Computed properties of Sr3CaFePtO8 (Amm2)

Sr3CaFePtO8 was modelled from Sr4FePtO8 (Cmmm; itself a constructed crystal) by replacing 25% of the Sr by Ca in an ordered pattern.

How was it computed?
The geometry is from r2SCAN (VASP, 520 eV cutoff) under symmetry constraints. Values from PBEsol (VASP) and the machine-learned potential CHGNet 0.3.0 follow a separate relaxation.

Computing times, on virtual CPUs of a shared Intel Xeon server
Method | k-points | One run
r2SCAN (VASP) | 7×7×6 | not given
PBEsol (VASP) | 7×7×6 | not given
HSE06 (VASP) | 4×4×3 | not given
CHGNet 0.3.0 | n/a | under 1 s on 1 CPU
PBEsol+DMFT (w2dynamics) | 8×6×8 | 15 min on 8 CPUs
One run is the wall time to compute the 14-atom cell from scratch, at fixed geometry with those k-points, plus any analysis of its bands, orbitals and charges, which differs between methods. DMFT's k-points and times are for primitive cells, which can have fewer atoms, and one run covers its bands and all the iterations of its loop.

A machine-learned potential finds that this structure, once disturbed, distorts and gains at least 7 meV per atom. r2SCAN tends to overstate a metal's moments. r2SCAN often misses the gap of magnetic compounds like this one. The density of states is a broadened average over interpolated bands, and can be 20% or more from the value at the Fermi level itself. The spins were started parallel, and another order may lie lower.

What does the calculation predict?
Method | Formation energy (eV/atom) | Spin moment per atom (μB) | Volume per atom (Å³) | Density of states within 0.4 eV of E_F (states/eV per atom)
r2SCAN | −2.325 | 0.30 | 13.36 | 0.29
PBEsol | −2.161 | 0.28 | 13.06 | 0.26
CHGNet 0.3.0 | n/a | n/a | 13.87 | n/a

It has no band gap in r2SCAN, and the states at the Fermi level are mainly O p and Pt d. Dynamical mean-field theory (PBEsol+DMFT in w2dynamics; U = 7.2 eV and J = 0.82 eV on Fe d; a static U of 8 eV on O p) describes the paramagnet at 600 K. Such results depend on U and J, and some true Mott insulators stay metals. The paramagnet is a bad metal, in which d electrons of Fe scatter too strongly to form quasiparticles, so it has no mass enhancement. It has unscreened d moments of up to 3.8 μB.

What is known of its stability?
At 0 K, CHGNet 0.3.0 finds it unstable, with imaginary vibration at the zone centre (down to 109i cm⁻¹).

Where are the atoms?
data_Sr3CaFePtO8
_symmetry_space_group_name_H-M 'Amm2'
_symmetry_Int_Tables_number 38
_cell_length_a 5.526
_cell_length_b 5.483
_cell_length_c 12.342
_cell_angle_alpha 90
_cell_angle_beta 90
_cell_angle_gamma 90
loop_
_atom_site_label
_atom_site_fract_x
_atom_site_fract_y
_atom_site_fract_z
O1 0 0 0.16
O2 0 0 0.8448
O3 0.5 0 0.3351
O4 0.5 0 0.6643
O5 0.2402 0.2502 0.4974
Fe1 0 0 0.0004
Ca1 0 0 0.3606
Sr1 0 0 0.6454
Sr2 0.5 0 0.1433
Sr3 0.5 0 0.8569
Pt1 0.5 0 0.4995